Relaxed crystal structures

Mn2Os(CN)6 (P-31m), relaxed in r2SCAN:
{"group": "P-31m", "cell": {"a": 6.053, "c": 6.707}, "sites": [["Mn", "2c", "1/3", "2/3", 0], ["Os", "1b", 0, 0, 0.5], ["C", "6k", 0.2582, 0, 0.313], ["N", "6k", 0.3916, 0, 0.1856]]}

Li2MnN2 (P-3m1), relaxed in r2SCAN:
{"group": "P-3m1", "cell": {"a": 2.987, "c": 5.325}, "sites": [["Li", "2d", "1/3", "2/3", 0.3599], ["Mn", "1a", 0, 0, 0], ["N", "2d", "1/3", "2/3", 0.7961]]}

Li2MnN2 (P-3m1), relaxed in r2SCANh:
{"group": "P-3m1", "cell": {"a": 2.981, "c": 5.308}, "sites": [["Li", "2d", "1/3", "2/3", 0.3611], ["Mn", "1a", 0, 0, 0], ["N", "2d", "1/3", "2/3", 0.7961]]}

Li2MnN2 (Ibam), relaxed in r2SCANh:
{"group": "Ibam", "cell": {"a": 4.881, "b": 8.352, "c": 4.957}, "sites": [["Mn", "4a", 0, 0, 0.25], ["Li", "8g", 0, 0.3104, 0.25], ["N", "8j", 0.1845, 0.1187, 0]]}
